Relaxed structures from a DFT study of Al substituting for Si at the coincidence interface of B20 CoSi(001) with Ti-terminated TiN(111)

They can include metastable forms and reference structures, such as a clean host or a free molecule. Learned potentials proposed many of the starting structures, and made any amorphous part.

A periodic cell (AlCo72N45Si71Ti60), relaxed in r2SCAN with the first 54 atoms held:
249
Lattice="8.7644 0 0 -4.3822 13.1466 0 -0.7296 0.1152 23.0593" pbc="T T T"
N 1.45 0.997 18.618
N 7.294 0.954 18.637
N 2.917 3.534 18.581
N 0.014 3.611 18.566
N 5.823 3.569 18.634
N -1.472 6.168 18.585
N 1.44 6.208 18.599
N 4.365 6.162 18.616
N 4.38 0.949 18.683
N -2.945 8.817 18.679
N -0.006 8.824 18.674
N 2.901 8.774 18.662
N -1.475 11.44 18.699
N -4.361 11.509 18.673
N 1.457 11.472 18.734
Ti 2.895 5.268 19.647
Ti -1.435 2.768 19.661
Ti -1.472 7.897 19.737
Ti 2.973 10.552 19.706
Ti 0.004 0.122 19.779
Ti 2.877 0.099 19.753
Ti 4.371 2.693 19.843
Ti 1.453 2.789 19.82
Ti 5.835 5.296 19.815
Ti -0.015 5.352 19.8
Ti 4.337 7.865 19.83
Ti -2.953 10.542 19.849
Ti 1.444 7.903 19.906
Ti -0.01 10.596 19.942
Ti 1.472 13.241 19.915
Co -0.924 4.048 21.729
Co 3.558 4.154 21.725
Si 2.731 1.835 21.796
Si -1.687 6.347 21.818
Si 2.69 6.474 21.803
Si 6.923 1.785 21.872
Co -0.784 8.612 21.863
Co 3.519 8.699 21.856
Co -0.718 12.825 21.891
Co 3.406 12.785 21.879
Si -1.666 10.73 22
Si 2.469 10.727 22.034
Si 1.313 4.169 22.196
Si -3.056 12.839 22.184
Si 5.69 4.057 22.405
Si -3.041 8.518 22.393
Co 0.435 1.923 22.494
Co 0.453 6.366 22.608
Co 4.849 6.366 22.59
Si 1.326 8.508 22.609
Co 4.795 1.92 22.721
Co -3.926 10.729 22.677
Si 1.307 12.811 22.71
Co 0.402 10.696 22.89
Co -1.032 5.253 0.845
Co 3.331 5.26 0.804
Co 3.308 0.836 0.853
Co 7.76 0.876 0.943
Si -0.131 3.102 0.878
Si 4.188 3.125 0.888
Si -0.158 7.496 0.949
Si 4.247 7.514 0.935
Co -1.063 9.612 0.975
Co 3.35 9.648 1.015
Si 4.252 11.867 1.022
Si -0.196 11.884 1.053
Si 1.208 0.913 1.695
Si 1.213 5.286 1.673
Si 5.586 5.295 1.668
Si 5.571 0.923 1.778
Co 2.079 3.045 1.761
Co 6.48 3.055 1.779
Co -2.301 7.437 1.809
Co 2.092 7.432 1.814
Si -3.179 9.682 1.773
Si 1.203 9.667 1.865
Co -2.309 11.821 1.873
Co 2.09 11.827 1.905
Co -0.112 3.979 3.035
Co 4.264 3.984 3.028
Si 3.376 1.742 3.118
Si 7.778 1.747 3.138
Si -0.984 6.109 3.101
Si 3.399 6.112 3.1
Co -0.125 8.342 3.116
Co 4.269 8.356 3.108
Co -0.126 12.757 3.141
Co 4.273 12.758 3.133
Si -0.998 10.501 3.196
Si 3.405 10.511 3.211
Si 2.02 3.926 3.9
Si 6.407 3.93 3.905
Co 1.149 1.775 3.988
Co 5.526 1.785 3.995
Co 1.15 6.165 3.978
Co 5.531 6.168 3.965
Si -2.354 8.31 3.963
Si 2.031 8.304 3.974
Si -2.37 12.693 3.992
Si 2.018 12.696 4.008
Co -3.228 10.553 4.054
Co 1.145 10.555 4.062
Co 3.337 5.249 5.238
Co -1.04 5.251 5.24
Co 3.333 0.864 5.285
Co 7.726 0.868 5.291
Si -0.173 3.104 5.294
Si 4.207 3.106 5.281
Si -0.164 7.489 5.339
Si 4.223 7.493 5.33
Co -1.046 9.635 5.327
Co 3.341 9.634 5.327
Si -0.176 11.871 5.391
Si 4.215 11.874 5.388
Co 2.064 3.023 6.102
Co 6.462 3.034 6.144
Si 1.194 5.286 6.116
Si 5.6 5.299 6.082
Si 1.185 0.91 6.169
Si 5.58 0.909 6.154
Co -2.307 7.453 6.189
Co 2.066 7.458 6.189
Si -3.174 9.692 6.198
Si 1.204 9.697 6.199
Co -2.314 11.819 6.264
Co 2.076 11.825 6.254
Co -0.173 3.977 7.402
Co 4.316 3.984 7.384
Si 3.362 1.749 7.517
Si -0.989 6.126 7.522
Si 3.384 6.124 7.454
Co -0.114 8.378 7.483
Co 4.282 8.375 7.484
Co -0.102 12.757 7.514
Co 4.258 12.751 7.523
Si 7.773 1.738 7.59
Si -0.991 10.516 7.63
Si 3.402 10.521 7.623
Al 1.999 3.924 8.249
Si 6.446 3.939 8.269
Co 1.115 6.233 8.337
Co 5.544 6.167 8.284
Co 1.096 1.762 8.442
Co 5.563 1.784 8.351
Si -2.325 8.295 8.364
Si 2.032 8.322 8.35
Si -2.392 12.684 8.407
Si 2.053 12.706 8.416
Co -3.243 10.549 8.494
Co 1.155 10.558 8.451
Co 3.362 5.262 9.516
Co 3.332 0.858 9.64
Si 4.223 3.127 9.642
Co -0.994 5.201 9.68
Co 3.376 9.562 9.749
Si 4.256 7.426 9.753
Co -0.995 9.561 9.771
Co 7.734 0.847 9.865
Si -0.114 7.414 9.982
Si -0.158 11.871 9.951
Si -0.118 3.084 10.077
Si 4.231 11.754 10.164
Si 5.427 5.196 10.32
Si 1.273 5.197 10.359
Si 5.456 0.995 10.482
Co 2.211 3.083 10.511
Co 6.339 3.134 10.476
Co -2.317 7.229 10.509
Co 2.144 7.326 10.506
Si 1.237 9.585 10.542
Si 1.266 0.936 10.565
Si -3.152 9.454 10.557
Co -2.288 11.768 10.635
Co 1.992 11.879 10.63
Ti 4.395 2.692 12.441
Ti 2.904 5.335 12.433
Ti 2.912 0.088 12.515
Ti -0.028 5.394 12.502
Ti 4.367 8.029 12.456
Ti -1.503 8.063 12.533
Ti -0.009 10.633 12.542
Ti -4.392 13.139 12.537
Ti 1.424 2.679 12.612
Ti 7.314 2.66 12.572
Ti 1.447 8.035 12.626
Ti 2.907 10.578 12.564
Ti 5.901 5.378 12.656
Ti -2.944 10.661 12.711
Ti 1.49 13.162 12.695
N 4.384 4.457 13.626
N -0.014 1.783 13.738
N 2.927 1.832 13.678
N 5.839 1.829 13.72
N -1.44 4.42 13.679
N 1.449 4.487 13.665
N -0.025 7.112 13.686
N 2.917 7.104 13.684
N 5.826 7.155 13.701
N -1.476 9.766 13.742
N -0.015 12.361 13.725
N 4.36 9.72 13.76
N 1.451 9.762 13.779
N 2.931 12.314 13.792
N -2.923 12.394 13.775
Ti 1.457 0.955 14.935
Ti 4.368 0.963 14.943
Ti -0.018 3.603 14.92
Ti 2.938 3.599 14.858
Ti 5.83 3.566 14.887
Ti -1.469 6.213 14.902
Ti 1.459 6.208 14.871
Ti 4.358 6.209 14.873
Ti -2.936 8.841 14.944
Ti 2.917 8.836 14.943
Ti -0.024 8.854 14.94
Ti 7.313 0.946 14.954
Ti -1.443 11.486 14.962
Ti 1.439 11.456 14.965
Ti 4.36 11.483 14.994
N 4.375 2.707 16.149
N -0.007 5.348 16.145
N 2.916 5.339 16.127
N 5.828 5.34 16.144
N 1.466 2.715 16.153
N 7.291 2.707 16.156
N -1.475 7.964 16.182
N 1.444 7.97 16.185
N 4.37 7.959 16.175
N -2.925 10.59 16.221
N -0.012 10.588 16.227
N 2.909 10.579 16.215
N -4.386 13.222 16.203
N -1.455 13.218 16.2
N 1.443 13.215 16.213
Ti 0.008 1.827 17.404
Ti 2.917 1.832 17.416
Ti 5.825 1.817 17.42
Ti 1.443 4.445 17.355
Ti 4.393 4.443 17.398
Ti -1.481 4.47 17.401
Ti -0.003 7.084 17.416
Ti 2.906 7.091 17.417
Ti 5.818 7.079 17.424
Ti -2.931 12.328 17.431
Ti -1.467 9.725 17.484
Ti 1.437 9.719 17.484
Ti 4.374 9.709 17.469
Ti 0.006 12.331 17.507
Ti 2.905 12.357 17.472

A periodic cell (AlCo72N45Si71Ti60), relaxed in r2SCAN with the first 54 atoms held:
249
Lattice="8.7644 0 0 -4.3822 13.1466 0 -0.7296 0.1152 23.0593" pbc="T T T"
N 1.45 0.997 18.618
N 7.294 0.954 18.637
N 2.917 3.534 18.581
N 0.014 3.611 18.566
N 5.823 3.569 18.634
N -1.472 6.168 18.585
N 1.44 6.208 18.599
N 4.365 6.162 18.616
N 4.38 0.949 18.683
N -2.945 8.817 18.679
N -0.006 8.824 18.674
N 2.901 8.774 18.662
N -1.475 11.44 18.699
N -4.361 11.509 18.673
N 1.457 11.472 18.734
Ti 2.895 5.268 19.647
Ti -1.435 2.768 19.661
Ti -1.472 7.897 19.737
Ti 2.973 10.552 19.706
Ti 0.004 0.122 19.779
Ti 2.877 0.099 19.753
Ti 4.371 2.693 19.843
Ti 1.453 2.789 19.82
Ti 5.835 5.296 19.815
Ti -0.015 5.352 19.8
Ti 4.337 7.865 19.83
Ti -2.953 10.542 19.849
Ti 1.444 7.903 19.906
Ti -0.01 10.596 19.942
Ti 1.472 13.241 19.915
Co -0.924 4.048 21.729
Co 3.558 4.154 21.725
Si 2.731 1.835 21.796
Si -1.687 6.347 21.818
Si 2.69 6.474 21.803
Si 6.923 1.785 21.872
Co -0.784 8.612 21.863
Co 3.519 8.699 21.856
Co -0.718 12.825 21.891
Co 3.406 12.785 21.879
Si -1.666 10.73 22
Si 2.469 10.727 22.034
Si 1.313 4.169 22.196
Si -3.056 12.839 22.184
Si 5.69 4.057 22.405
Si -3.041 8.518 22.393
Co 0.435 1.923 22.494
Co 0.453 6.366 22.608
Co 4.849 6.366 22.59
Si 1.326 8.508 22.609
Co 4.795 1.92 22.721
Co -3.926 10.729 22.677
Si 1.307 12.811 22.71
Co 0.402 10.696 22.89
Co -1.033 5.253 0.846
Co 3.332 5.26 0.804
Co 3.309 0.84 0.854
Co 7.76 0.88 0.944
Si -0.131 3.103 0.88
Si 4.189 3.126 0.89
Si -0.159 7.497 0.948
Si 4.247 7.517 0.932
Co -1.063 9.614 0.973
Co 3.35 9.651 1.014
Si 4.253 11.871 1.022
Si -0.195 11.887 1.052
Si 1.209 0.918 1.697
Si 1.212 5.287 1.672
Si 5.587 5.295 1.669
Si 5.574 0.928 1.782
Co 2.08 3.048 1.764
Co 6.48 3.057 1.784
Co -2.302 7.439 1.806
Co 2.093 7.434 1.81
Si -3.179 9.686 1.771
Si 1.203 9.669 1.862
Co -2.308 11.828 1.871
Co 2.091 11.833 1.905
Co -0.112 3.982 3.04
Co 4.266 3.985 3.032
Si 3.381 1.748 3.122
Si 7.781 1.752 3.146
Si -0.987 6.11 3.1
Si 3.401 6.116 3.093
Co -0.128 8.345 3.112
Co 4.269 8.359 3.104
Co -0.125 12.765 3.139
Co 4.278 12.768 3.133
Si -0.999 10.506 3.192
Si 3.406 10.518 3.207
Si 2.021 3.934 3.902
Si 6.408 3.932 3.913
Co 1.157 1.794 4
Co 5.53 1.788 4.01
Co 1.148 6.172 3.969
Co 5.531 6.17 3.966
Si -2.356 8.314 3.958
Si 2.03 8.31 3.967
Co -3.227 10.56 4.047
Si -2.366 12.703 3.991
Si 2.021 12.703 4.011
Co 1.141 10.554 4.052
Co -1.037 5.253 5.244
Co 3.337 5.254 5.23
Co 3.332 0.878 5.291
Co 7.733 0.879 5.302
Si -0.173 3.11 5.307
Si 4.208 3.11 5.289
Si -0.168 7.495 5.332
Si 4.224 7.505 5.322
Co -1.049 9.637 5.32
Co 3.341 9.639 5.316
Si -0.173 11.877 5.383
Si 4.221 11.884 5.387
Si 1.193 5.308 6.099
Si 5.597 5.301 6.085
Si 1.196 0.93 6.17
Si 5.595 0.902 6.183
Co 6.466 3.049 6.165
Co 2.066 3.059 6.157
Co -2.309 7.457 6.185
Co 2.064 7.466 6.178
Si -3.177 9.701 6.191
Si 1.2 9.698 6.193
Co -2.31 11.82 6.249
Co 2.078 11.813 6.212
Co -0.121 3.991 7.424
Co 4.276 3.997 7.386
Si 3.392 6.151 7.43
Si 3.377 1.751 7.521
Si -0.991 6.132 7.52
Co -0.123 8.369 7.48
Co 4.276 8.39 7.479
Co -4.449 12.78 7.516
Co -0.148 12.758 7.493
Si 7.778 1.744 7.625
Si -0.995 10.516 7.623
Si 3.386 10.546 7.62
Si 1.993 3.936 8.247
Si 6.443 3.96 8.275
Co 1.125 6.207 8.32
Co 5.537 6.174 8.279
Si 2.026 8.321 8.345
Co 5.549 1.844 8.359
Si -2.333 8.306 8.359
Si -2.369 12.693 8.403
Al 2.065 12.721 8.437
Co 1.121 1.841 8.457
Co 1.133 10.514 8.45
Co -3.246 10.559 8.483
Co 3.319 5.246 9.467
Co 3.343 0.875 9.646
Si 4.222 3.139 9.662
Co -1.007 5.214 9.679
Si 4.243 7.437 9.74
Co 3.37 9.572 9.742
Co -1.002 9.561 9.769
Co 7.763 0.913 9.947
Si -0.137 11.875 9.933
Si -0.123 7.419 9.961
Si 4.22 11.794 10.115
Si -0.133 3.114 10.19
Si 5.385 5.225 10.323
Si 1.254 5.217 10.356
Si 5.475 1.014 10.485
Co 2.199 3.122 10.477
Co 6.321 3.177 10.492
Co -2.33 7.241 10.501
Co 2.137 7.326 10.494
Si -3.165 9.47 10.549
Si 1.234 9.578 10.545
Si 1.285 0.953 10.57
Co -2.286 11.777 10.625
Co 2.006 11.86 10.685
Ti 4.39 2.684 12.447
Ti 2.908 5.328 12.42
Ti 2.91 0.081 12.518
Ti -0.035 5.374 12.505
Ti 4.368 8.023 12.451
Ti -1.504 8.056 12.53
Ti -0.012 10.628 12.543
Ti -4.395 13.139 12.532
Ti 1.419 2.679 12.61
Ti 7.307 2.656 12.584
Ti 1.446 8.027 12.624
Ti 2.91 10.573 12.569
Ti 5.897 5.368 12.653
Ti -2.942 10.659 12.71
Ti 1.49 13.159 12.697
N 4.381 4.454 13.628
N -0.013 1.781 13.74
N 2.924 1.827 13.677
N 5.834 1.823 13.728
N -1.443 4.416 13.688
N 1.448 4.483 13.662
N -0.026 7.104 13.68
N 2.917 7.098 13.678
N 5.825 7.148 13.697
N -1.476 9.761 13.739
N -0.015 12.357 13.727
N 4.363 9.715 13.761
N 1.452 9.758 13.777
N 2.932 12.312 13.796
N -2.923 12.392 13.774
Ti 1.458 0.952 14.936
Ti 4.366 0.961 14.944
Ti -0.02 3.601 14.925
Ti 2.936 3.596 14.857
Ti 5.827 3.564 14.89
Ti -1.469 6.212 14.902
Ti 1.459 6.205 14.867
Ti 4.357 6.207 14.871
Ti -2.934 8.838 14.942
Ti -0.024 8.85 14.939
Ti 2.918 8.833 14.942
Ti 7.312 0.942 14.957
Ti -1.442 11.482 14.962
Ti 1.438 11.452 14.966
Ti 4.362 11.48 14.994
N -0.008 5.348 16.145
N 2.916 5.337 16.126
N 5.827 5.339 16.144
N 1.466 2.713 16.154
N 4.372 2.705 16.15
N 7.29 2.705 16.158
N -1.475 7.962 16.182
N 1.444 7.967 16.183
N 4.37 7.957 16.174
N -2.924 10.587 16.221
N -0.012 10.585 16.227
N 2.91 10.576 16.215
N -4.386 13.22 16.203
N -1.456 13.215 16.201
N 1.443 13.212 16.214
Ti 0.008 1.826 17.406
Ti 2.916 1.831 17.417
Ti 5.825 1.816 17.421
Ti 1.443 4.445 17.355
Ti 4.392 4.443 17.398
Ti -1.481 4.47 17.403
Ti -0.003 7.083 17.415
Ti 2.905 7.09 17.417
Ti 5.817 7.078 17.424
Ti -2.931 12.327 17.431
Ti -1.467 9.724 17.484
Ti 1.437 9.718 17.484
Ti 4.374 9.707 17.469
Ti 0.005 12.33 17.507
Ti 2.906 12.356 17.472

A periodic cell (AlCo72N45Si71Ti60), relaxed in r2SCAN with the first 54 atoms held:
249
Lattice="8.7644 0 0 -4.3822 13.1466 0 -0.7296 0.1152 23.0593" pbc="T T T"
N 1.45 0.997 18.618
N 7.294 0.954 18.637
N 2.917 3.534 18.581
N 0.014 3.611 18.566
N 5.823 3.569 18.634
N -1.472 6.168 18.585
N 1.44 6.208 18.599
N 4.365 6.162 18.616
N 4.38 0.949 18.683
N -2.945 8.817 18.679
N -0.006 8.824 18.674
N 2.901 8.774 18.662
N -1.475 11.44 18.699
N -4.361 11.509 18.673
N 1.457 11.472 18.734
Ti 2.895 5.268 19.647
Ti -1.435 2.768 19.661
Ti -1.472 7.897 19.737
Ti 2.973 10.552 19.706
Ti 0.004 0.122 19.779
Ti 2.877 0.099 19.753
Ti 4.371 2.693 19.843
Ti 1.453 2.789 19.82
Ti 5.835 5.296 19.815
Ti -0.015 5.352 19.8
Ti 4.337 7.865 19.83
Ti -2.953 10.542 19.849
Ti 1.444 7.903 19.906
Ti -0.01 10.596 19.942
Ti 1.472 13.241 19.915
Co -0.924 4.048 21.729
Co 3.558 4.154 21.725
Si 2.731 1.835 21.796
Si -1.687 6.347 21.818
Si 2.69 6.474 21.803
Si 6.923 1.785 21.872
Co -0.784 8.612 21.863
Co 3.519 8.699 21.856
Co -0.718 12.825 21.891
Co 3.406 12.785 21.879
Si -1.666 10.73 22
Si 2.469 10.727 22.034
Si 1.313 4.169 22.196
Si -3.056 12.839 22.184
Si 5.69 4.057 22.405
Si -3.041 8.518 22.393
Co 0.435 1.923 22.494
Co 0.453 6.366 22.608
Co 4.849 6.366 22.59
Si 1.326 8.508 22.609
Co 4.795 1.92 22.721
Co -3.926 10.729 22.677
Si 1.307 12.811 22.71
Co 0.402 10.696 22.89
Co -1.032 5.249 0.845
Co 3.331 5.256 0.804
Co 3.309 0.832 0.853
Co 7.761 0.873 0.943
Si -0.131 3.098 0.878
Si 4.187 3.121 0.888
Si -0.159 7.492 0.949
Si 4.247 7.511 0.933
Co -1.062 9.608 0.974
Co 3.35 9.645 1.015
Si 4.252 11.863 1.022
Si -0.197 11.88 1.053
Si 1.208 0.906 1.695
Si 1.212 5.279 1.671
Si 5.586 5.288 1.667
Si 5.571 0.917 1.778
Co 2.079 3.037 1.761
Co 6.48 3.048 1.78
Co -2.301 7.431 1.807
Co 2.092 7.427 1.812
Si -3.179 9.676 1.772
Si 1.202 9.661 1.864
Co -2.309 11.815 1.873
Co 2.09 11.821 1.905
Co -0.111 3.969 3.037
Co 4.263 3.973 3.029
Si 3.376 1.731 3.117
Si 7.78 1.738 3.139
Si -0.986 6.1 3.1
Si 3.399 6.104 3.094
Co -0.126 8.334 3.116
Co 4.269 8.347 3.107
Co -0.125 12.747 3.142
Co 4.275 12.75 3.135
Si -0.999 10.491 3.197
Si 3.405 10.503 3.21
Si 2.02 3.916 3.898
Si 6.407 3.918 3.905
Co 1.155 1.771 3.996
Co 5.527 1.772 3.997
Co 1.149 6.157 3.971
Co 5.531 6.153 3.964
Si -2.355 8.297 3.963
Si 2.03 8.294 3.972
Si -2.37 12.682 3.992
Si 2.019 12.683 4.009
Co -3.227 10.54 4.054
Co 1.144 10.541 4.064
Co -1.035 5.233 5.239
Co 3.336 5.234 5.231
Co 3.332 0.851 5.288
Co 7.729 0.855 5.292
Si -0.174 3.09 5.295
Si 4.203 3.089 5.277
Si -0.164 7.476 5.341
Si 4.221 7.481 5.32
Co -1.046 9.617 5.33
Co 3.335 9.623 5.322
Si -0.177 11.852 5.389
Si 4.214 11.858 5.389
Co 2.065 3.023 6.143
Co 6.463 3.02 6.149
Si 1.195 5.282 6.097
Si 5.594 5.269 6.077
Si 1.185 0.892 6.167
Si 5.584 0.887 6.152
Co -2.307 7.428 6.188
Co 2.067 7.442 6.187
Si -3.173 9.675 6.196
Si 1.202 9.673 6.207
Co -2.315 11.801 6.261
Co 2.077 11.805 6.254
Co 4.279 3.948 7.381
Co -0.121 3.952 7.415
Si 3.403 6.122 7.448
Si 3.375 1.708 7.507
Si -0.989 6.095 7.514
Co -0.116 8.343 7.5
Co 4.278 8.363 7.456
Co -0.101 12.725 7.509
Co 4.261 12.737 7.526
Si 7.775 1.717 7.591
Si -1.001 10.483 7.628
Si 3.392 10.498 7.634
Si 1.988 3.883 8.229
Co 5.566 1.754 8.347
Si 6.442 3.901 8.266
Co 5.56 6.104 8.265
Co 1.125 6.155 8.314
Co 1.11 1.791 8.432
Si -2.355 8.249 8.381
Si 2.041 8.277 8.373
Si -2.399 12.652 8.4
Si 2.053 12.678 8.416
Co -3.257 10.522 8.502
Co 1.147 10.534 8.454
Co 3.305 5.156 9.458
Co 3.315 0.826 9.621
Si 4.22 3.073 9.634
Co -1.012 5.15 9.665
Al 4.215 7.375 9.779
Co -1.023 9.543 9.762
Co 3.322 9.581 9.779
Co 7.724 0.826 9.864
Si -0.143 7.386 9.912
Si -0.177 11.839 9.942
Si -0.145 3.046 10.153
Si 4.214 11.735 10.177
Si 1.238 5.138 10.347
Si 5.389 5.159 10.311
Si 5.432 0.955 10.477
Co 2.196 3.051 10.462
Co 6.316 3.098 10.482
Co -2.275 7.172 10.539
Co 2.026 7.266 10.53
Si 1.191 9.554 10.549
Si 1.258 0.914 10.555
Si -3.173 9.413 10.567
Co -2.304 11.749 10.632
Co 1.966 11.862 10.629
Ti 4.392 2.697 12.433
Ti 2.909 5.344 12.407
Ti 2.914 0.096 12.507
Ti -0.033 5.409 12.498
Ti 4.373 8.046 12.502
Ti -1.504 8.069 12.532
Ti -4.391 13.145 12.543
Ti 1.415 2.692 12.595
Ti 7.311 2.674 12.585
Ti 5.896 5.389 12.646
Ti 1.459 8.039 12.638
Ti -0.01 10.638 12.551
Ti 2.903 10.587 12.568
Ti -2.942 10.666 12.709
Ti 1.491 13.17 12.699
N 4.381 4.464 13.624
N -0.014 1.791 13.736
N 2.923 1.839 13.667
N 5.835 1.834 13.721
N -1.444 4.433 13.679
N 1.45 4.497 13.654
N -0.021 7.124 13.683
N 2.922 7.107 13.694
N 5.829 7.162 13.709
N -1.475 9.773 13.747
N -0.016 12.37 13.725
N 4.361 9.731 13.769
N 1.451 9.771 13.785
N 2.931 12.321 13.793
N -2.922 12.399 13.775
Ti 2.934 3.605 14.849
Ti 1.457 0.964 14.932
Ti 4.366 0.97 14.941
Ti -0.018 3.607 14.918
Ti 5.829 3.573 14.885
Ti -1.467 6.217 14.899
Ti 1.461 6.211 14.869
Ti 4.359 6.211 14.875
Ti -0.023 8.865 14.945
Ti 7.312 0.952 14.957
Ti 2.917 8.846 14.953
Ti -2.931 8.851 14.955
Ti -1.443 11.494 14.963
Ti 1.439 11.465 14.968
Ti 4.359 11.485 14.994
N 4.372 2.711 16.146
N 2.917 5.34 16.126
N 5.829 5.343 16.144
N -0.007 5.351 16.144
N -0.003 0.08 16.202
N 1.466 2.719 16.15
N 7.291 2.712 16.155
N -1.473 7.966 16.184
N 1.444 7.972 16.187
N 4.37 7.963 16.179
N -2.924 10.595 16.224
N -0.012 10.593 16.229
N 2.909 10.584 16.219
N -1.456 13.223 16.199
N 1.443 13.22 16.213
Ti 0.008 1.83 17.405
Ti 2.916 1.833 17.415
Ti 5.825 1.819 17.42
Ti 1.443 4.446 17.353
Ti 4.392 4.444 17.397
Ti -1.481 4.472 17.401
Ti -0.003 7.086 17.416
Ti 2.905 7.091 17.418
Ti 5.818 7.08 17.425
Ti -2.932 12.331 17.431
Ti -1.467 9.727 17.486
Ti 1.436 9.721 17.486
Ti 4.375 9.711 17.473
Ti 0.006 12.333 17.507
Ti 2.905 12.36 17.473
